Relaxed point defects in Lu2Pt2O7 (Fd-3m)

Each is one defect in a periodic cell, named by the atoms that it adds and removes. Nearby atoms may have rearranged, and its site needn't be the most stable one. Unless it was free, the lattice is the bulk crystal's, which may come from another functional.

O in place of one Lu atom (Lu15O57Pt16, charge -5), loosely relaxed in r2SCAN:
88
Lattice="0 10.0822 0 -10.0822 0 0 0 0 10.0822" pbc="T T T"
Lu -2.472 7.611 0.009
Lu -7.74 2.343 0.112
O -9.179 0.902 0.9
O -1.284 3.761 0.892
O -6.319 8.797 0.89
O -5.926 1.226 1.223
O -3.785 3.443 1.242
O -8.856 4.156 1.223
O -6.638 6.296 1.241
O -3.8 6.282 1.239
O -0.956 6.256 1.245
O -3.825 9.126 1.245
O -1.705 1.297 1.294
O -8.778 8.374 1.302
O -6.154 3.928 1.611
O -1.409 8.672 1.641
O -7.844 2.241 2.236
Lu -7.738 0.117 2.343
Lu -9.967 2.343 2.34
Pt -5.045 2.519 2.517
Pt -7.563 5.038 2.517
Lu -2.512 4.992 2.476
Pt -0.028 7.529 2.499
Lu -5.091 7.57 2.475
Pt -2.552 10.054 2.498
O -3.785 1.243 3.438
O -8.839 6.297 3.439
O -1.252 3.729 3.728
O -6.353 8.83 3.729
O -1.284 0.891 3.758
O -4.101 3.769 3.768
O -6.312 5.981 3.767
O -1.306 6.578 3.765
O -9.192 8.798 3.76
O -3.504 8.775 3.765
O -6.158 1.606 3.921
O -8.471 3.928 3.925
O -3.811 6.27 4.069
O -8.857 1.226 4.152
Pt -7.562 2.519 5.035
Lu -2.512 2.477 4.99
Pt -5.06 5.022 5.02
Lu -0.022 5.011 5.009
Pt -2.557 7.525 5.025
Lu -7.606 7.57 4.989
Pt -0.034 10.048 5.023
Lu -5.071 10.059 5.01
O -1.299 8.784 5.949
O -6.311 3.769 5.981
O -6.638 1.244 6.294
O -3.8 1.241 6.279
O -0.956 1.245 6.254
O -8.836 3.443 6.295
O -3.81 4.074 6.269
O -8.841 6.282 6.279
O -6.007 6.271 6.269
O -1.603 6.275 6.273
O -3.807 8.478 6.274
O -8.838 9.126 6.255
O -1.302 3.767 6.58
O -6.316 8.778 6.58
Pt -0.027 2.5 7.525
Pt -2.556 5.027 7.524
Pt -5.056 7.526 7.524
Pt -7.582 10.054 7.525
Lu -2.471 0.011 7.61
Lu -5.09 2.477 7.569
Lu -7.605 4.992 7.568
Lu -10.071 7.61 7.61
O -8.778 1.304 8.369
O -3.809 6.273 8.474
O -1.41 1.642 8.669
O -8.441 8.673 8.671
O -1.378 8.704 8.703
O -6.318 0.889 8.793
O -6.353 3.729 8.829
O -9.193 3.763 8.794
O -3.504 3.767 8.774
O -1.298 5.948 8.784
O -6.316 6.578 8.774
O -4.134 8.784 8.784
O -3.825 1.246 9.122
O -8.836 6.257 9.122
Pt -0.033 5.025 10.047
Pt -5.057 10.049 10.047
Pt -2.553 2.5 10.052
Lu -5.071 5.011 10.058
Pt -7.582 7.528 10.053

O in place of one Lu atom (Lu15O57Pt16, charge -4, atomic moments summing to 0.9 μB), loosely relaxed in r2SCAN:
88
Lattice="0 10.0822 0 -10.0822 0 0 0 0 10.0822" pbc="T T T"
Lu -7.689 2.392 0.018
Lu -2.467 7.615 0.012
O -1.291 3.776 0.895
O -6.305 8.791 0.894
O -9.122 0.959 0.957
O -5.926 1.219 1.216
O -3.794 3.445 1.246
O -8.863 4.155 1.216
O -6.636 6.288 1.245
O -3.8 6.282 1.239
O -0.953 6.264 1.248
O -3.817 9.129 1.248
O -1.704 1.322 1.32
O -8.759 8.377 1.322
O -6.214 3.868 1.58
O -1.385 8.696 1.641
O -7.956 2.126 2.122
Lu -7.688 0.023 2.392
Lu -10.059 2.393 2.391
Pt -5.055 2.508 2.506
Pt -7.575 5.028 2.505
Lu -2.524 5.005 2.481
Pt -0.026 7.531 2.507
Lu -5.077 7.558 2.481
Pt -2.551 10.055 2.507
O -3.794 1.246 3.44
O -8.836 6.287 3.441
O -1.263 3.737 3.736
O -6.344 8.819 3.737
O -1.291 0.894 3.774
O -4.116 3.764 3.763
O -6.317 5.965 3.763
O -1.303 6.582 3.765
O -9.188 8.791 3.775
O -3.499 8.779 3.765
O -6.218 1.575 3.862
O -8.506 3.864 3.862
O -3.81 6.272 4.075
O -8.863 1.218 4.151
Pt -7.575 2.507 5.025
Lu -2.523 2.483 5.003
Pt -5.064 5.018 5.016
Lu -0.02 5.017 5.015
Pt -2.551 7.53 5.026
Lu -7.599 7.559 5.003
Pt -0.035 10.047 5.032
Lu -5.064 10.061 5.015
O -6.317 3.765 5.966
O -1.296 8.786 5.957
O -6.636 1.248 6.285
O -3.8 1.242 6.279
O -0.953 1.248 6.264
O -8.834 3.446 6.285
O -3.809 4.08 6.27
O -8.84 6.282 6.279
O -6.002 6.273 6.27
O -1.603 6.276 6.274
O -3.806 8.479 6.274
O -8.834 9.128 6.264
O -1.3 3.767 6.583
O -6.315 8.781 6.584
Pt -0.026 2.508 7.528
Pt -2.551 5.028 7.529
Pt -5.054 7.531 7.529
Pt -7.574 10.056 7.528
Lu -2.466 0.013 7.615
Lu -5.076 2.484 7.557
Lu -7.598 5.006 7.557
Lu -10.069 7.615 7.615
O -8.757 1.325 8.371
O -3.808 6.274 8.474
O -1.384 1.64 8.696
O -8.442 8.698 8.696
O -1.367 8.715 8.714
O -6.304 0.893 8.787
O -6.345 3.737 8.818
O -9.188 3.778 8.787
O -3.499 3.766 8.778
O -1.296 5.956 8.786
O -6.315 6.583 8.778
O -4.126 8.786 8.786
O -3.816 1.249 9.124
O -8.833 6.265 9.124
Pt -0.034 5.034 10.046
Pt -5.047 10.048 10.046
Pt -2.55 2.508 10.054
Lu -5.065 5.017 10.06
Pt -7.574 7.531 10.054
